Relaxed structures: Pna21 ZnCl2(110) on Fd-3m Si(111)

2 cells of ZnCl2(110) on 9 of Si(111), with [1-1-1] along [10-1]; the film is strained by +1.2% and −4.9% in the plane and +1.6% along its normal. The learned potential PET-MAD placed the film on the substrate, for up to three pairs of terminations. DFT then relaxed up to 6 Å on each side of the interface, with the rest of the substrate held and the rest of the film rigid, and the same atoms of each slab alone.

The interface (64 Cl, 9 H, 144 Si and 32 Zn atoms), relaxed in r2SCAN+rVV10:
249
Lattice="11.5209 0 0 -5.7604 9.9774 0 0 0 60.48" pbc="T T F"
H 0.012 0.006 7.427
H 3.852 0.006 7.427
H 7.692 0.006 7.427
H -1.909 3.332 7.427
H 1.932 3.332 7.427
H 5.772 3.332 7.427
H -3.829 6.657 7.427
H 0.012 6.657 7.427
H 3.852 6.657 7.427
Si 0.009 0.004 8.92
Si 3.849 0.004 8.92
Si 7.689 0.004 8.92
Si -1.911 3.33 8.92
Si 1.929 3.33 8.92
Si 5.769 3.33 8.92
Si -3.832 6.656 8.92
Si 0.009 6.656 8.92
Si 3.849 6.656 8.92
Si 1.928 1.111 9.676
Si 5.768 1.111 9.676
Si 9.608 1.111 9.676
Si 0.008 4.437 9.676
Si 3.848 4.437 9.676
Si 7.688 4.437 9.676
Si -1.912 7.763 9.676
Si 1.928 7.763 9.676
Si 5.768 7.763 9.676
Si 1.929 1.112 12.026
Si 5.77 1.112 12.026
Si 9.61 1.112 12.026
Si 0.009 4.438 12.026
Si 3.85 4.438 12.026
Si 7.69 4.438 12.026
Si -1.911 7.764 12.026
Si 1.929 7.764 12.026
Si 5.77 7.764 12.026
Si 0.01 2.22 12.805
Si 3.85 2.22 12.805
Si 7.69 2.22 12.805
Si -1.91 5.546 12.805
Si 1.93 5.546 12.805
Si 5.77 5.546 12.805
Si -3.831 8.872 12.805
Si 0.01 8.872 12.805
Si 3.85 8.872 12.805
Si 0 2.217 15.152
Si 3.84 2.217 15.152
Si 7.681 2.217 15.152
Si -1.92 5.543 15.152
Si 1.92 5.543 15.152
Si 5.76 5.543 15.152
Si -3.84 8.869 15.152
Si 0 8.869 15.152
Si 3.84 8.869 15.152
Si 0 0 15.936
Si 3.84 0 15.936
Si 7.681 0 15.936
Si -1.92 3.326 15.936
Si 1.92 3.326 15.936
Si 5.76 3.326 15.936
Si -3.84 6.652 15.936
Si 0 6.652 15.936
Si 3.84 6.652 15.936
Si 0 0 18.287
Si 3.84 0 18.287
Si 7.681 0 18.287
Si -1.92 3.326 18.287
Si 1.92 3.326 18.287
Si 5.76 3.326 18.287
Si -3.84 6.652 18.287
Si 0 6.652 18.287
Si 3.84 6.652 18.287
Si 1.92 1.109 19.071
Si 5.76 1.109 19.071
Si 9.601 1.109 19.071
Si 0 4.434 19.071
Si 3.84 4.434 19.071
Si 7.681 4.434 19.071
Si -1.92 7.76 19.071
Si 1.92 7.76 19.071
Si 5.76 7.76 19.071
Si 1.92 1.109 21.423
Si 5.76 1.109 21.423
Si 9.601 1.109 21.423
Si 0 4.434 21.423
Si 3.84 4.434 21.423
Si 7.681 4.434 21.423
Si -1.92 7.76 21.423
Si 1.92 7.76 21.423
Si 5.76 7.76 21.423
Si 0 2.217 22.207
Si 3.84 2.217 22.207
Si 7.681 2.217 22.207
Si -1.92 5.543 22.207
Si 1.92 5.543 22.207
Si 5.76 5.543 22.207
Si -3.84 8.869 22.207
Si 0 8.869 22.207
Si 3.84 8.869 22.207
Si 0 2.217 24.559
Si 3.84 2.217 24.559
Si 7.681 2.217 24.559
Si -1.92 5.543 24.559
Si 1.92 5.543 24.559
Si 5.76 5.543 24.559
Si -3.84 8.869 24.559
Si 0 8.869 24.559
Si 3.84 8.869 24.559
Si 0 0 25.342
Si 3.84 0 25.342
Si 7.681 0 25.342
Si -1.92 3.326 25.342
Si 1.92 3.326 25.342
Si 5.76 3.326 25.342
Si -3.84 6.652 25.342
Si 0 6.652 25.342
Si 3.84 6.652 25.342
Si 3.863 0.01 27.709
Si 1.932 3.328 27.677
Si 5.766 3.321 27.725
Si 9.587 3.338 27.671
Si 3.846 6.644 27.722
Si -3.837 6.657 27.711
Si -0.01 6.681 27.671
Si -5.738 9.972 27.696
Si 1.905 9.959 27.705
Si 9.597 1.111 28.397
Si 0 4.457 28.373
Si 1.94 1.124 28.474
Si 3.836 4.422 28.516
Si 7.685 4.439 28.506
Si 1.909 7.737 28.512
Si -1.918 7.772 28.497
Si 5.765 7.76 28.519
Si 5.779 1.112 28.566
Si 9.571 1.127 30.722
Si 0 4.471 30.687
Si 1.963 1.011 30.828
Si -1.992 7.844 30.845
Si 7.66 4.423 30.876
Si 3.835 4.465 30.897
Si 1.855 7.694 30.891
Si 5.897 7.785 30.893
Si 5.86 1.083 30.976
Si 0.022 2.23 31.338
Si 3.85 8.846 31.356
Si 3.874 2.204 31.543
Si -1.914 5.586 31.497
Si 5.758 5.564 31.604
Si 1.858 5.465 31.711
Si -0.044 8.825 31.745
Si 7.782 2.242 31.776
Si -3.806 8.91 31.902
Cl -0.201 2.531 33.414
Cl 3.611 9.176 33.527
Cl -1.719 5.571 33.619
Cl 3.688 2.106 33.792
Zn 1.537 5.123 34.036
Zn 8.131 2.44 34.135
Zn -0.193 8.794 34.107
Cl 6.948 6.968 34.519
Cl 3.906 5.789 34.914
Zn 4.987 7.959 34.893
Cl 0.856 0.165 35.158
Cl 6.799 0.523 35.318
Cl 6.631 3.885 35.287
Zn 5.244 2.188 35.647
Cl 0.786 6.947 35.573
Cl 1.472 3.774 36
Cl -1.631 8.984 36.03
Zn -3.73 8.385 36.073
Cl 9.463 2.46 36.154
Zn 0.113 1.99 36.356
Zn 2.775 6.82 36.656
Cl 3.899 8.775 36.768
Cl 4.171 2.234 37.636
Cl 6.876 7.354 37.883
Cl 0.712 0.954 38.337
Cl 3.452 5.665 38.443
Cl 7.029 0.575 39.105
Cl -1.611 5.563 39.105
Zn 5.533 2.231 39.497
Zn -3.108 7.219 39.497
Cl 6.685 4.181 39.588
Cl -1.956 9.17 39.588
Zn 0.399 1.868 40.348
Cl 1.452 3.877 40.298
Zn 3.279 6.857 40.348
Cl 4.332 8.865 40.298
Zn 8.553 0.487 40.771
Cl 9.766 2.401 40.823
Zn -0.088 5.475 40.771
Cl 1.125 7.389 40.823
Cl 4.529 2.099 41.528
Cl 7.409 7.088 41.528
Zn 3.422 0.12 41.622
Zn 6.302 5.109 41.622
Cl 1.24 0.582 42.011
Cl 4.121 5.571 42.011
Cl 7.579 0.242 42.801
Cl -1.061 5.231 42.801
Cl 7.177 3.816 43.259
Cl -1.464 8.805 43.259
Cl 1.99 3.484 44.046
Cl 4.871 8.472 44.046
Zn 9.135 0.151 44.438
Zn 0.494 5.14 44.438
Cl 10.287 2.102 44.529
Cl 1.646 7.091 44.529
Cl 5.054 1.797 45.239
Cl -3.587 6.786 45.239
Zn 6.881 4.777 45.289
Zn -1.76 9.766 45.289
Zn 3.514 3.396 45.712
Zn 6.394 8.384 45.712
Cl 1.847 0.321 45.764
Cl 4.727 5.31 45.764
Cl 8.131 0.019 46.469
Cl -0.51 5.008 46.469
Zn -1.617 3.029 46.563
Zn 1.263 8.018 46.563
Cl 7.723 3.491 46.952
Cl -0.918 8.48 46.952
Cl 2.472 3.161 47.696
Cl 5.352 8.15 47.696
Cl -0.811 1.776 48.262
Cl 2.069 6.764 48.262
Cl 5.429 1.406 48.97
Cl -3.211 6.395 48.97
Cl 2.264 0.082 49.376
Zn 3.963 3.176 49.413
Cl 5.144 5.071 49.376
Zn -4.677 8.164 49.413
Zn 7.309 1.546 50.044
Zn -1.332 6.534 50.044
Zn -0.929 2.698 50.348
Cl 0.014 4.787 50.326
Zn 1.952 7.687 50.348
Cl 2.894 9.775 50.326
Cl 8.399 3.299 50.789
Cl -0.242 8.287 50.789
Cl 2.984 2.922 51.392
Cl 5.864 7.911 51.392
Zn 2.132 0.785 51.61
Zn 5.013 5.774 51.61
Cl -0.114 1.413 51.956
Cl 2.766 6.402 51.956
Cl 5.92 4.415 52.979
Cl -2.721 9.404 52.979

The strained slab of Pna21 ZnCl2(110) alone (64 Cl and 32 Zn atoms), relaxed in r2SCAN+rVV10:
96
Lattice="11.5209 0 0 -5.7604 9.9774 0 0 0 33.6" pbc="T T F"
Cl 9.036 0.651 6.903
Cl -0.815 3.697 7.135
Cl 3.365 2.849 7.872
Cl 5.922 7.591 7.941
Zn 8.883 2.642 8.118
Cl 6.907 3.719 8.175
Cl 2.204 6.388 8.248
Cl -1.369 6.836 8.226
Zn 4.562 9.454 8.292
Zn 0.237 5.185 8.49
Cl 0.582 0.893 8.635
Cl 6.286 0.375 8.746
Zn 5.129 2.378 9.015
Zn -0.604 8.57 9.461
Zn -4.309 8.215 9.643
Cl -2.592 9.531 10.016
Zn -0.041 2.136 10.431
Cl 9.239 2.424 10.375
Zn 2.531 7.058 10.403
Cl 3.739 8.998 10.35
Cl 0.777 4.223 10.483
Cl 0.479 7.636 11.198
Cl 4.375 2.461 11.262
Cl 6.819 7.065 11.527
Cl 3.523 5.844 12.039
Cl 0.724 0.832 12.112
Cl 6.986 0.567 12.83
Cl -1.654 5.556 12.83
Zn 5.49 2.223 13.221
Zn -3.151 7.211 13.221
Cl 6.642 4.174 13.313
Cl -1.999 9.162 13.313
Cl 1.409 3.869 14.023
Cl 4.289 8.857 14.023
Zn 0.356 1.861 14.073
Zn 3.236 6.849 14.073
Zn 8.51 0.479 14.495
Cl 9.723 2.393 14.547
Zn -0.131 5.467 14.495
Cl 1.082 7.381 14.547
Zn 3.379 0.113 15.347
Cl 4.486 2.091 15.252
Zn 6.259 5.101 15.347
Cl 7.366 7.08 15.252
Cl 1.198 0.574 15.735
Cl 4.078 5.563 15.735
Cl 7.537 0.234 16.525
Cl -1.104 5.223 16.525
Cl 7.134 3.808 16.983
Cl -1.507 8.797 16.983
Cl 1.948 3.476 17.771
Cl 4.828 8.464 17.771
Zn 9.092 0.143 18.163
Zn 0.451 5.132 18.163
Cl 10.244 2.094 18.254
Cl 1.603 7.083 18.254
Cl 5.011 1.789 18.964
Zn 6.838 4.769 19.014
Cl -3.63 6.778 18.964
Zn -1.803 9.758 19.014
Zn 3.471 3.388 19.437
Zn 6.351 8.377 19.437
Cl 1.804 0.313 19.488
Cl 4.684 5.302 19.488
Cl 8.088 0.011 20.193
Cl -0.552 5 20.193
Zn -1.66 3.022 20.288
Zn 1.22 8.01 20.288
Cl 7.68 3.483 20.676
Cl -0.961 8.472 20.676
Cl 2.429 3.153 21.421
Cl 5.309 8.142 21.421
Cl -0.854 1.768 21.986
Cl 2.026 6.756 21.986
Cl 5.386 1.398 22.694
Cl -3.254 6.387 22.694
Cl 2.221 0.074 23.101
Zn 3.921 3.168 23.137
Cl 5.101 5.063 23.101
Zn 6.801 8.156 23.137
Zn 7.266 1.538 23.768
Zn -1.375 6.526 23.768
Zn -0.971 2.69 24.072
Cl -0.029 4.779 24.051
Zn 1.909 7.679 24.072
Cl 2.851 9.767 24.051
Cl 8.356 3.291 24.513
Cl -0.285 8.279 24.513
Cl 2.941 2.914 25.117
Cl 5.821 7.903 25.117
Zn 2.09 0.777 25.335
Zn 4.97 5.766 25.335
Cl -0.157 1.405 25.68
Cl 2.723 6.394 25.68
Cl 5.877 4.407 26.703
Cl -2.764 9.396 26.703

The interface (64 Cl, 9 H, 144 Si and 32 Zn atoms), relaxed in r2SCAN+rVV10:
249
Lattice="11.5209 0 0 -5.7604 9.9774 0 0 0 60.48" pbc="T T F"
H 0.012 0.006 7.555
H 3.852 0.006 7.555
H 7.692 0.006 7.555
H -1.909 3.332 7.555
H 1.932 3.332 7.555
H 5.772 3.332 7.555
H -3.829 6.657 7.555
H 0.012 6.657 7.555
H 3.852 6.657 7.555
Si 0.009 0.004 9.049
Si 3.849 0.004 9.049
Si 7.689 0.004 9.049
Si -1.911 3.33 9.049
Si 1.929 3.33 9.049
Si 5.769 3.33 9.049
Si -3.832 6.656 9.049
Si 0.009 6.656 9.049
Si 3.849 6.656 9.049
Si 1.928 1.111 9.805
Si 5.768 1.111 9.805
Si 9.608 1.111 9.805
Si 0.008 4.437 9.805
Si 3.848 4.437 9.805
Si 7.688 4.437 9.805
Si -1.912 7.763 9.805
Si 1.928 7.763 9.805
Si 5.768 7.763 9.805
Si 1.929 1.112 12.154
Si 5.77 1.112 12.154
Si 9.61 1.112 12.154
Si 0.009 4.438 12.154
Si 3.85 4.438 12.154
Si 7.69 4.438 12.154
Si -1.911 7.764 12.154
Si 1.929 7.764 12.154
Si 5.77 7.764 12.154
Si 0.01 2.22 12.934
Si 3.85 2.22 12.934
Si 7.69 2.22 12.934
Si -1.91 5.546 12.934
Si 1.93 5.546 12.934
Si 5.77 5.546 12.934
Si -3.831 8.872 12.934
Si 0.01 8.872 12.934
Si 3.85 8.872 12.934
Si 0 2.217 15.28
Si 3.84 2.217 15.28
Si 7.681 2.217 15.28
Si -1.92 5.543 15.28
Si 1.92 5.543 15.28
Si 5.76 5.543 15.28
Si -3.84 8.869 15.28
Si 0 8.869 15.28
Si 3.84 8.869 15.28
Si 0 0 16.064
Si 3.84 0 16.064
Si 7.681 0 16.064
Si -1.92 3.326 16.064
Si 1.92 3.326 16.064
Si 5.76 3.326 16.064
Si -3.84 6.652 16.064
Si 0 6.652 16.064
Si 3.84 6.652 16.064
Si 0 0 18.416
Si 3.84 0 18.416
Si 7.681 0 18.416
Si -1.92 3.326 18.416
Si 1.92 3.326 18.416
Si 5.76 3.326 18.416
Si -3.84 6.652 18.416
Si 0 6.652 18.416
Si 3.84 6.652 18.416
Si 1.92 1.109 19.2
Si 5.76 1.109 19.2
Si 9.601 1.109 19.2
Si 0 4.434 19.2
Si 3.84 4.434 19.2
Si 7.681 4.434 19.2
Si -1.92 7.76 19.2
Si 1.92 7.76 19.2
Si 5.76 7.76 19.2
Si 1.92 1.109 21.552
Si 5.76 1.109 21.552
Si 9.601 1.109 21.552
Si 0 4.434 21.552
Si 3.84 4.434 21.552
Si 7.681 4.434 21.552
Si -1.92 7.76 21.552
Si 1.92 7.76 21.552
Si 5.76 7.76 21.552
Si 0 2.217 22.335
Si 3.84 2.217 22.335
Si 7.681 2.217 22.335
Si -1.92 5.543 22.335
Si 1.92 5.543 22.335
Si 5.76 5.543 22.335
Si -3.84 8.869 22.335
Si 0 8.869 22.335
Si 3.84 8.869 22.335
Si 0 2.217 24.687
Si 3.84 2.217 24.687
Si 7.681 2.217 24.687
Si -1.92 5.543 24.687
Si 1.92 5.543 24.687
Si 5.76 5.543 24.687
Si -3.84 8.869 24.687
Si 0 8.869 24.687
Si 3.84 8.869 24.687
Si 0 0 25.471
Si 3.84 0 25.471
Si 7.681 0 25.471
Si -1.92 3.326 25.471
Si 1.92 3.326 25.471
Si 5.76 3.326 25.471
Si -3.84 6.652 25.471
Si 0 6.652 25.471
Si 3.84 6.652 25.471
Si 3.834 0.026 27.816
Si 7.692 0.017 27.836
Si -1.927 3.342 27.821
Si 1.934 3.303 27.834
Si 5.744 3.354 27.82
Si 3.847 6.645 27.832
Si -0.007 6.657 27.805
Si 7.666 6.667 27.812
Si 5.742 9.976 27.854
Si 5.768 1.134 28.584
Si 0.01 4.433 28.556
Si 7.672 4.447 28.592
Si -1.926 7.79 28.551
Si 1.915 7.768 28.564
Si 5.754 7.764 28.644
Si 1.905 1.083 28.665
Si 9.591 1.144 28.676
Si 3.822 4.435 28.653
Si 5.733 1.151 30.941
Si 0.031 4.475 30.9
Si 7.533 4.578 30.935
Si 1.927 7.739 30.899
Si -1.939 7.824 30.886
Si 3.892 4.484 31.009
Si 5.82 7.63 30.998
Si 1.947 0.989 31.058
Si 9.562 1.145 31.096
Si 3.892 8.843 31.396
Si -1.942 5.58 31.507
Si 0.045 2.248 31.629
Si 0.024 8.891 31.63
Si 7.615 2.364 31.66
Si 3.817 2.233 31.752
Si 1.919 5.558 31.77
Si -3.839 8.739 31.939
Si 5.715 5.546 32.079
Cl -1.852 5.798 33.59
Cl 0.397 2.516 33.818
Cl 0.088 8.938 33.766
Cl 7.171 2.54 33.956
Zn 4.112 2.215 34.052
Zn 2.064 6.011 34.051
Cl 3.644 7.802 34.259
Zn -3.791 7.985 34.255
Cl 3.716 4.364 35.078
Cl 6.631 6.152 35.513
Cl -4.965 9.56 35.703
Zn 7.561 4.148 35.776
Zn -0.722 2.227 35.891
Cl -1.748 4.218 36.148
Zn 4.494 8.756 36.074
Cl 9.125 0.794 36.203
Cl 4.348 1.428 36.205
Cl 1.097 6.18 36.162
Cl -2.172 7.712 36.258
Zn -0.889 9.341 36.785
Zn 2.253 4.378 36.866
Cl 1.027 2.539 37.314
Cl 6.92 3.144 37.785
Cl 4.075 7.793 38.064
Cl 0.679 9.282 38.372
Cl 3.761 4.392 38.545
Cl -1.541 4.662 39.24
Cl -4.421 9.651 39.24
Zn 7.798 4.194 39.632
Zn 4.917 9.182 39.632
Cl 9.564 1.179 39.723
Cl 6.684 6.167 39.723
Cl 4.331 1.483 40.433
Cl 1.451 6.471 40.433
Zn 2.664 4.555 40.483
Zn -0.216 9.544 40.483
Zn 2.177 0.949 40.906
Zn -0.703 5.938 40.906
Cl 1.126 2.956 40.957
Cl -1.754 7.945 40.957
Cl 7.41 3.259 41.662
Cl 4.53 8.248 41.662
Zn 8.569 1.311 41.757
Zn 5.689 6.299 41.757
Cl 4.199 4.641 42.145
Cl 1.319 9.63 42.145
Cl -0.978 4.972 42.935
Cl -3.858 9.961 42.935
Cl 10.127 1.421 43.394
Cl 7.247 6.41 43.394
Cl 4.941 1.753 44.181
Cl 2.061 6.742 44.181
Zn 2.759 1.285 44.573
Zn -0.121 6.274 44.573
Cl 1.646 3.258 44.664
Cl -1.235 8.247 44.664
Zn 9.146 1.646 45.424
Cl 7.934 3.562 45.374
Zn 6.266 6.635 45.424
Cl 5.053 8.551 45.374
Zn 5.779 3.028 45.847
Zn 2.899 8.017 45.847
Cl 7.608 0.047 45.898
Cl 4.728 5.036 45.898
Cl 2.371 0.35 46.603
Cl -0.509 5.338 46.603
Zn 0.651 3.39 46.698
Zn -2.23 8.379 46.698
Cl -0.84 1.732 47.086
Cl -3.72 6.721 47.086
Cl 5.42 2.058 47.867
Cl 2.54 7.046 47.867
Cl 2.11 3.44 48.44
Cl -0.77 8.429 48.44
Cl 8.51 3.835 49.087
Cl 5.63 8.824 49.087
Zn 6.382 3.366 49.447
Zn 3.501 8.355 49.447
Cl 8.116 0.366 49.574
Cl 5.236 5.355 49.574
Cl 2.719 0.477 50.432
Zn 0.926 3.484 50.394
Cl -0.161 5.465 50.432
Zn -1.954 8.473 50.394
Cl -0.505 1.893 50.909
Cl -3.386 6.881 50.909
Zn 6.524 0.347 51.081
Zn -2.298 4.838 51.095
Zn 3.643 5.335 51.081
Zn -5.178 9.826 51.095
Cl 5.835 2.407 51.463
Cl 2.955 7.396 51.463
Cl 2.586 3.694 52.038
Cl -0.294 8.682 52.038
Cl 8.776 3.853 52.933
Cl 5.895 8.841 52.933

The strained slab of Pna21 ZnCl2(110) alone (64 Cl and 32 Zn atoms), relaxed in r2SCAN+rVV10:
96
Lattice="11.5209 0 0 -5.7604 9.9774 0 0 0 33.6" pbc="T T F"
Cl 3.174 0.847 6.803
Cl 0.398 4.719 7.613
Cl 3.195 7.613 8.113
Cl 6.433 2.245 8.268
Zn 4.138 1.87 8.4
Cl -0.274 8.392 8.555
Cl 9.731 1.241 8.67
Zn 1.18 6.62 8.691
Cl 3.457 4.054 8.807
Cl -4.85 9.046 8.939
Zn -0.609 3.22 9.073
Zn 4.404 9.09 9.401
Cl -2.381 4.602 9.504
Zn 7.1 3.654 9.848
Cl 5.993 5.688 10.019
Zn -4.099 7.357 10.131
Cl 3.856 1.046 10.573
Zn -0.822 9.065 10.644
Zn 2.32 4.102 10.734
Cl 0.673 2.54 10.812
Cl 1.141 6.059 10.881
Cl -2.324 7.466 11.394
Cl 4.155 8.225 11.536
Cl 6.997 2.736 11.921
Cl 0.736 9.204 12.299
Cl 3.792 4.226 12.438
Cl -1.544 4.608 13.112
Cl -4.424 9.596 13.112
Zn 7.795 4.14 13.504
Zn 4.914 9.128 13.504
Cl 9.561 1.124 13.595
Cl 6.681 6.113 13.595
Cl 4.328 1.428 14.305
Cl 1.448 6.417 14.305
Zn 2.661 4.501 14.355
Zn -0.219 9.49 14.355
Zn 2.174 0.894 14.778
Cl 1.123 2.902 14.829
Zn -0.706 5.883 14.778
Cl -1.757 7.89 14.829
Cl 7.407 3.204 15.534
Cl 4.527 8.193 15.534
Zn 8.566 1.256 15.629
Zn 5.686 6.245 15.629
Cl 4.196 4.587 16.017
Cl 1.316 9.576 16.017
Cl -0.981 4.918 16.808
Cl -3.861 9.907 16.808
Cl 10.124 1.367 17.266
Cl 7.244 6.356 17.266
Cl 4.938 1.699 18.053
Cl 2.058 6.687 18.053
Zn 2.756 1.23 18.445
Zn -0.124 6.219 18.445
Cl 1.643 3.204 18.537
Cl -1.238 8.193 18.537
Cl 7.931 3.508 19.246
Cl 5.05 8.497 19.246
Zn 9.143 1.592 19.296
Zn 6.263 6.581 19.296
Zn 5.776 2.974 19.719
Zn 2.896 7.963 19.719
Cl 4.725 4.981 19.771
Cl 1.845 9.97 19.771
Cl 2.368 0.295 20.476
Cl -0.512 5.284 20.476
Zn 0.648 3.336 20.57
Zn -2.233 8.325 20.57
Cl -0.843 1.678 20.959
Cl -3.723 6.667 20.959
Cl 5.417 2.003 21.739
Cl 2.537 6.992 21.739
Cl 2.107 3.386 22.312
Cl -0.773 8.374 22.312
Cl 8.507 3.781 22.959
Cl 5.627 8.769 22.959
Zn 6.379 3.312 23.32
Zn 3.498 8.3 23.32
Cl 8.113 0.312 23.447
Cl 5.233 5.3 23.447
Cl 2.716 0.422 24.304
Zn 0.923 3.43 24.267
Cl -0.164 5.411 24.304
Zn -1.957 8.418 24.267
Cl -0.508 1.838 24.782
Cl -3.389 6.827 24.782
Zn 6.521 0.292 24.953
Zn -2.301 4.784 24.967
Zn 3.64 5.281 24.953
Zn -5.181 9.772 24.967
Cl 5.832 2.353 25.336
Cl 2.952 7.342 25.336
Cl 2.583 3.64 25.911
Cl -0.297 8.628 25.911
Cl 8.773 3.798 26.805
Cl 5.892 8.787 26.805
